Relaxed structures: PdIn on Ga2AsP(110)

The contact is strained to fit the semiconductor's face, in one or more orientations, and the learned potential PET-MAD chose the terminations. DFT then relaxed each cell, with the semiconductor's middle held.

A periodic cell with two interfaces (As21Ga39In30P18Pd26), relaxed in r2SCAN:
134
Lattice="3.9304 5.5612 0 -7.8608 5.5612 0 2.6004 -1.8684 41.5215" pbc="T T T"
Ga -1.965 2.732 0
As -3.93 4.171 0
As 0 4.171 0
Ga -5.896 8.293 0
Ga -1.965 8.293 0
As -3.93 9.732 0
Ga 0 0.049 1.965
P -1.965 1.39 1.965
Ga -3.93 5.61 1.965
Ga 0 5.61 1.965
P -5.896 6.951 1.965
P -1.965 6.951 1.965
Ga -1.965 2.732 3.931
Ga 1.965 2.732 3.931
As -3.93 4.171 3.931
As 0 4.171 3.931
Ga -1.965 8.293 3.931
As -3.93 9.732 3.931
Ga -0.007 0.036 5.903
P -1.962 1.394 5.884
Ga -3.932 5.609 5.907
Ga 0.004 5.607 5.904
P -5.905 6.944 5.89
P -1.961 6.952 5.897
Ga -1.962 2.765 7.82
Ga 1.945 2.704 7.862
As -3.929 4.192 7.894
As 0.009 4.193 7.891
Ga -1.957 8.298 7.86
As -3.946 9.698 7.862
Ga -0.032 0.022 9.819
P -1.944 1.416 9.762
P -5.921 6.889 9.806
P -1.96 6.997 9.842
Ga -3.898 5.631 9.881
Ga 0.005 5.668 9.852
Ga -1.863 2.729 11.729
Ga 1.835 2.598 11.795
As 3.823 4.096 11.798
As -3.858 4.165 11.846
Ga -1.946 8.324 11.82
As 0.063 4.312 11.878
Pd -0.814 0.743 13.076
In 1.632 1.251 14.243
In 0.734 5.69 14.234
In -1.84 7.542 14.345
In -3.741 4.853 14.416
In -1.174 2.95 14.544
In 3.528 3.949 14.55
Pd 1.167 3.523 16.032
Pd -5.985 4.484 16.002
Pd -1.411 5.286 15.98
Pd -4.089 7.139 15.977
Pd 0.396 8.029 15.96
Pd -0.728 0.661 16.111
In 1.521 1.177 17.579
In -1.15 3 17.628
In 3.489 3.902 17.634
In -3.72 4.822 17.585
In 0.859 5.806 17.587
In -1.815 7.655 17.552
Pd -1.435 5.346 19.124
Pd -0.77 0.68 19.172
Pd -3.457 2.515 19.207
Pd 1.174 3.474 19.168
Pd -6.015 4.419 19.181
Pd -4.072 7.139 19.176
In 1.482 1.166 20.786
In -1.11 2.999 20.763
In 3.466 3.92 20.779
In -3.72 4.856 20.777
In 0.837 5.771 20.776
In -1.784 7.619 20.766
Pd -6.002 4.37 22.339
Pd -0.857 0.665 22.371
Pd -3.385 2.558 22.385
Pd 1.182 3.491 22.424
Pd -1.445 5.278 22.373
Pd -4.075 7.169 22.371
In 1.467 1.13 23.909
In 3.476 3.941 23.944
In -1.752 7.595 23.903
In -1.097 2.97 23.961
In -3.724 4.875 23.969
In 0.8 5.787 24.003
Pd -5.997 4.355 25.417
Pd -3.363 2.62 25.536
Pd -4.066 7.235 25.503
Pd 1.205 3.41 25.559
Pd -1.484 5.279 25.568
Pd 3.03 6.164 25.572
In 1.45 1.084 26.988
In -1.703 7.648 26.988
In -1.121 2.989 27.123
In 0.785 5.681 27.183
In 3.344 3.84 27.302
In -3.614 4.946 27.288
Pd 1.806 -1.121 28.462
As -1.252 2.295 29.687
As 2.676 2.449 29.653
Ga -3.417 6.292 29.736
Ga 0.661 6.456 29.71
As -1.429 7.789 29.734
Ga 0.749 0.868 29.797
Ga -1.291 3.764 31.648
Ga -5.284 3.721 31.708
Ga 2.617 3.803 31.676
P -3.31 5.023 31.722
P 0.648 5.126 31.685
P 0.666 -0.448 31.762
As -1.322 2.325 33.632
As 2.617 2.327 33.635
Ga 0.645 0.9 33.704
Ga -3.308 6.4 33.663
Ga 0.649 6.432 33.663
As -1.339 7.833 33.661
P 0.643 -0.473 35.638
Ga -5.263 3.731 35.62
Ga -1.327 3.743 35.617
Ga 2.608 3.741 35.62
P -3.3 5.077 35.633
P 0.643 5.085 35.625
Ga 0.635 0.863 37.591
As -1.33 2.303 37.591
As 2.6 2.303 37.591
Ga -3.295 6.424 37.591
Ga 0.635 6.424 37.591
As -1.33 7.864 37.591
Ga -5.26 3.742 39.556
Ga -1.33 3.742 39.556
Ga 2.6 3.742 39.556
P -3.295 5.083 39.556
P 0.635 5.083 39.556
P 4.566 5.083 39.556

A periodic cell with two interfaces (As14Ga26In18P12Pd18), relaxed in r2SCAN:
88
Lattice="0 5.5612 0 -7.8608 0 0 1.3184 -1.9483 40.2389" pbc="T T T"
Ga -5.896 2.732 0
Ga -1.965 2.732 0
As -3.93 4.171 0
As 0 4.171 0
Ga -3.93 0.049 1.965
Ga 0 0.049 1.965
P -5.896 1.39 1.965
P -1.965 1.39 1.965
Ga -5.896 2.732 3.931
Ga -1.965 2.732 3.931
As -3.93 4.171 3.931
As 0 4.171 3.931
Ga -3.936 0.048 5.896
Ga -0.003 0.048 5.899
P -5.901 1.393 5.898
P -1.97 1.387 5.891
Ga -1.968 2.735 7.85
Ga -5.907 2.748 7.856
As -3.933 4.165 7.859
As -0.013 4.174 7.873
Ga -3.943 0.077 9.797
Ga 0.003 0.061 9.838
P -5.905 1.386 9.8
P -1.974 1.376 9.803
Ga -1.995 2.829 11.659
As -4.003 4.197 11.771
As 0.005 4.194 11.815
Ga -5.936 2.533 11.88
In -2.98 0.423 13.861
Pd -0.377 -0.603 14.241
In -0.319 2.14 14.169
Pd -2.865 3.122 14.178
In -5.582 4.3 14.241
Pd -5.564 1.55 14.257
Pd -4.194 -0.352 16.452
In -4.211 2.372 16.539
In -1.653 4.069 16.526
In -6.861 0.417 16.574
Pd -1.613 1.242 16.571
Pd -6.903 3.191 16.633
Pd -0.337 -0.594 18.9
In -2.943 0.396 18.927
Pd -5.525 1.41 18.876
In -0.321 2.206 18.933
In -5.524 4.173 18.913
Pd -2.925 3.171 18.978
In -6.876 0.348 21.269
Pd -1.619 1.357 21.278
In -4.236 2.264 21.326
Pd -6.86 3.124 21.284
In -1.603 4.125 21.326
Pd -4.231 -0.51 21.362
Pd -5.59 1.227 23.593
Pd -0.288 -0.662 23.731
In -2.885 0.463 23.691
In -0.319 2.156 23.707
In -5.535 4.032 23.664
Pd -2.842 3.304 23.751
Pd -4.215 -0.417 25.976
In -4.219 2.339 25.97
Pd -6.869 3.005 25.983
In -6.832 0.192 26.086
Pd -1.536 1.179 26.066
In -1.614 4.034 26.384
Ga -4.608 0.597 28.355
As -6.529 2.256 28.41
As -2.67 2.24 28.469
Ga -0.658 0.861 28.57
P -4.576 -0.562 30.432
P -0.649 -0.57 30.439
Ga -6.532 3.678 30.392
Ga -2.614 3.688 30.441
Ga -4.582 0.8 32.378
Ga -0.643 0.789 32.39
As -6.548 2.229 32.36
As -2.609 2.217 32.38
P -4.579 -0.554 34.34
P -0.647 -0.56 34.347
Ga -6.541 3.66 34.337
Ga -2.615 3.662 34.343
Ga -4.577 0.783 36.308
Ga -0.647 0.783 36.308
As -6.542 2.223 36.308
As -2.612 2.223 36.308
P -4.577 -0.558 38.273
P -0.647 -0.558 38.273
Ga -6.542 3.662 38.273
Ga -2.612 3.662 38.273

A periodic cell with two interfaces (As21Ga39In24P18Pd22), relaxed in r2SCAN:
124
Lattice="3.9304 5.5612 0 -7.8608 5.5612 0 3.9574 1.3549 39.2607" pbc="T T T"
Ga -1.965 2.732 0
As -3.93 4.171 0
As 0 4.171 0
Ga -5.896 8.293 0
Ga -1.965 8.293 0
As -3.93 9.732 0
Ga -3.93 5.61 1.965
Ga 0 5.61 1.965
Ga 3.93 5.61 1.965
P -5.896 6.951 1.965
P -1.965 6.951 1.965
P 1.965 6.951 1.965
Ga -1.965 2.732 3.931
Ga 1.965 2.732 3.931
As -3.93 4.171 3.931
As 0 4.171 3.931
Ga -1.965 8.293 3.931
As -3.93 9.732 3.931
Ga -3.937 5.603 5.891
Ga 0.005 5.605 5.903
Ga 3.924 5.597 5.914
P -5.9 6.946 5.896
P -1.97 6.94 5.87
P 1.97 6.955 5.907
As -3.941 4.144 7.838
Ga -1.984 8.286 7.813
Ga -1.956 2.74 7.878
Ga 1.962 2.721 7.866
As 0.015 4.176 7.881
As -3.945 9.734 7.902
P -1.979 6.883 9.711
Ga -3.955 5.586 9.782
Ga 0.036 5.641 9.833
P -5.909 6.91 9.815
Ga 3.902 5.614 9.888
P 1.975 7.008 9.882
Ga -2.012 8.225 11.608
As -3.991 4.142 11.747
Ga 1.972 2.655 11.784
As 0.04 4.213 11.818
Ga -2.003 2.751 11.911
As -3.953 9.723 11.867
In -4.83 5.152 14.01
In 1.278 4.897 14.11
In -2.582 7.509 14.075
Pd 0.624 7.589 14.14
In -0.583 1.978 14.171
Pd 4.145 4.913 14.235
Pd 2.132 2.123 14.304
Pd -1.423 9.01 16.122
In -2.534 3.622 16.175
In -0.635 6.265 16.235
Pd 0.341 3.489 16.348
In 3.347 3.46 16.347
Pd -3.673 6.311 16.292
Pd 2.289 6.128 16.434
In 5.172 6.168 16.466
Pd -1.741 4.979 18.441
Pd 0.41 7.693 18.433
Pd 2.284 2.138 18.465
In -2.553 7.728 18.458
In -0.699 10.353 18.471
In 1.207 4.864 18.635
Pd 4.029 4.851 18.63
In 3.249 7.707 18.569
Pd -3.628 6.244 20.549
In -0.627 6.223 20.73
In 5.232 6.207 20.669
In 3.256 3.447 20.811
Pd -1.589 8.964 20.793
In 1.412 9.074 20.767
Pd 0.423 3.418 20.931
Pd 2.337 6.317 20.862
In -2.667 7.532 22.825
In -0.54 10.403 22.847
Pd 2.283 1.905 22.872
Pd 0.3 7.661 22.947
Pd 4.264 4.921 22.966
Pd -1.441 4.857 23.115
In 1.379 4.999 23.108
In 3.264 7.652 23.117
Pd -1.76 9.099 24.944
Pd -3.725 6.272 25.018
In 3.372 3.36 25.085
Pd 0.632 3.434 25.181
In 5.212 6.297 25.201
In -0.883 6.552 25.238
In 1.297 8.909 25.186
Ga 1.963 4.128 27.374
As 0.022 11.115 27.406
As -0.033 5.517 27.492
As 4.016 5.549 27.474
Ga -1.888 9.572 27.469
Ga 1.955 9.598 27.63
P 2.006 2.809 29.384
Ga -3.916 6.992 29.378
Ga 3.999 6.999 29.442
Ga 0.016 6.95 29.475
P -1.931 8.279 29.451
P 1.99 8.252 29.532
Ga 2.008 4.102 31.388
As 0.025 5.505 31.417
As 3.98 5.535 31.389
Ga -1.927 9.647 31.398
Ga 1.982 9.646 31.439
As 0.025 11.101 31.358
Ga -3.902 6.955 33.349
P 2.002 2.75 33.356
Ga 0.026 6.961 33.369
Ga 3.967 6.964 33.363
P -1.936 8.305 33.365
P 1.992 8.3 33.386
Ga 1.992 4.087 35.33
As 0.027 5.526 35.33
As 3.957 5.526 35.33
Ga -1.938 9.648 35.33
Ga 1.992 9.648 35.33
As 0.027 11.087 35.33
P 1.992 2.745 37.295
Ga -3.903 6.965 37.295
Ga 0.027 6.965 37.295
Ga 3.957 6.965 37.295
P -1.938 8.306 37.295
P 1.992 8.306 37.295

A periodic cell with two interfaces (As28Ga53In30P24Pd35), relaxed in r2SCAN:
170
Lattice="-7.8608 0 0 -3.9304 -11.1223 0 -3.698 -2.2252 39.0194" pbc="T T T"
Ga -9.826 -8.391 0
Ga -5.896 -8.391 0
As -7.861 -6.951 0
As -3.93 -6.951 0
Ga -5.896 -2.83 0
Ga -1.965 -2.83 0
As -7.861 -1.39 0
As -3.93 -1.39 0
Ga -11.791 -11.073 1.965
Ga -7.861 -11.073 1.965
P -9.826 -9.732 1.965
P -5.896 -9.732 1.965
Ga -7.861 -5.512 1.965
Ga -3.93 -5.512 1.965
P -5.896 -4.171 1.965
P -1.965 -4.171 1.965
Ga -9.826 -8.391 3.931
Ga -5.896 -8.391 3.931
As -7.861 -6.951 3.931
As -3.93 -6.951 3.931
Ga -5.896 -2.83 3.931
Ga -1.965 -2.83 3.931
As -7.861 -1.39 3.931
As -3.93 -1.39 3.931
Ga -11.799 -11.07 5.876
Ga -7.858 -11.092 5.899
P -9.824 -9.749 5.88
P -5.902 -9.735 5.897
Ga -7.868 -5.506 5.897
Ga -3.928 -5.505 5.885
P -5.898 -4.169 5.893
P -1.968 -4.162 5.911
Ga -9.816 -8.39 7.817
Ga -5.908 -8.369 7.846
As -3.925 -6.964 7.832
As -7.875 -1.407 7.821
As -7.871 -6.951 7.856
Ga -5.903 -2.834 7.862
Ga -1.971 -2.85 7.912
As -3.93 -1.393 7.879
Ga -11.814 -11.004 9.683
Ga -3.909 -5.468 9.734
Ga -7.851 -11.051 9.836
P -9.833 -9.719 9.787
P -5.896 -9.672 9.841
P -5.94 -4.246 9.779
Ga -7.902 -5.603 9.881
P -9.791 -4.169 9.903
Ga -5.917 -2.837 11.648
Ga -9.922 -8.381 11.741
As -3.876 -1.448 11.737
As -7.812 -1.235 11.723
Ga -5.775 -8.269 11.784
As -7.888 -6.995 11.924
As -3.848 -6.669 11.883
Ga -2.161 -3.202 12.18
Ga -10.319 -10.983 13.183
Pd -11.818 -8.881 13.559
Pd -7.736 -2.923 13.604
Pd -3.497 -4.942 13.665
Pd -7.928 -11.329 13.836
In -8.697 -5.386 14.061
In -5.203 -11.294 14.162
In -5.143 -2.712 14.444
In -8.987 -8.931 14.529
In -5.27 -6.783 14.665
Pd -2.426 -2.607 14.822
Pd -6.435 -9.168 15.547
Pd -10.363 -11.605 15.695
Pd -10.387 -6.97 15.729
Pd -6.567 -4.651 15.736
In -7.607 -11.617 16.439
In -11.698 -9.292 16.449
In -3.674 -4.582 16.441
In -8.062 -2.505 16.455
In -7.791 -6.919 16.652
Pd -9.018 -9.277 17.375
Pd -5.103 -6.928 17.433
Pd -5.237 -2.563 17.541
Pd -13.009 -11.352 17.797
Pd -9.113 -4.752 17.804
In -10.442 -11.419 18.508
In -6.459 -9.093 18.502
In -10.424 -7.115 18.481
In -6.498 -4.723 18.543
In -2.526 -2.517 18.596
Pd -7.822 -11.389 19.139
Pd -3.853 -4.791 19.328
Pd -11.801 -9.264 19.726
Pd -7.855 -6.926 19.67
Pd -7.798 -2.484 19.701
In -9.077 -9.294 20.396
In -5.064 -2.481 20.434
In -5.231 -6.94 20.456
In -13.228 -11.416 20.624
In -9.181 -4.664 20.61
Pd -10.468 -7.051 21.213
Pd -10.495 -11.462 21.406
Pd -6.476 -4.699 21.367
Pd -6.578 -9.076 21.631
Pd -2.571 -2.515 21.836
In -7.933 -11.372 22.513
In -11.794 -9.186 22.519
In -3.76 -4.849 22.488
In -8.013 -6.714 22.569
In -7.862 -2.483 22.631
Pd -9.214 -9.056 23.228
Pd -5.24 -2.648 23.152
Pd -5.234 -6.88 23.288
Pd -13.257 -11.324 23.536
Pd -9.231 -4.512 23.877
In -10.399 -11.264 24.401
In -6.588 -8.945 24.383
In -6.586 -4.718 24.607
In -2.924 -2.377 24.756
In -10.89 -7.599 25.039
Pd -8.382 -6.823 25.332
Pd -3.93 -5.044 25.252
Pd -8.187 -1.953 25.415
Pd -7.621 -11.012 25.679
Pd -5.399 -2.09 25.99
Pd -5.633 -7.19 26.21
Ga -13.22 -11.189 26.775
As -7.841 -8.697 26.912
Ga -9.493 -5.185 26.951
As -11.644 -9.246 27.118
Ga -9.603 -10.708 27.217
As -7.658 -3.495 27.272
As -3.628 -3.532 27.325
Ga -5.624 -4.913 27.421
P -13.496 -11.892 29.147
Ga -11.544 -7.803 29.126
P -9.634 -6.376 29.113
Ga -7.674 -7.728 29.182
P -5.664 -6.451 29.219
P -9.58 -11.928 29.266
Ga -7.633 -2.137 29.284
Ga -3.649 -2.082 29.308
Ga -13.513 -10.581 31.13
As -7.637 -9.173 31.144
Ga -9.607 -5.083 31.117
Ga -9.602 -10.597 31.216
As -11.552 -9.157 31.158
Ga -5.657 -5.061 31.171
As -7.636 -3.641 31.184
As -3.693 -3.625 31.179
P -9.597 -11.97 33.146
P -13.524 -11.943 33.105
Ga -11.555 -7.732 33.124
Ga -7.631 -7.736 33.116
P -9.594 -6.393 33.117
P -5.663 -6.399 33.136
Ga -7.64 -2.18 33.129
Ga -3.69 -2.171 33.133
Ga -13.524 -10.616 35.089
Ga -9.594 -10.616 35.089
As -11.559 -9.176 35.089
As -7.628 -9.176 35.089
Ga -9.594 -5.055 35.089
Ga -5.663 -5.055 35.089
As -11.559 -3.615 35.089
As -7.628 -3.615 35.089
P -13.524 -11.958 37.054
P -9.594 -11.958 37.054
Ga -11.559 -7.737 37.054
Ga -7.628 -7.737 37.054
P -9.594 -6.396 37.054
P -5.663 -6.396 37.054
Ga -7.628 -2.176 37.054
Ga -3.698 -2.176 37.054
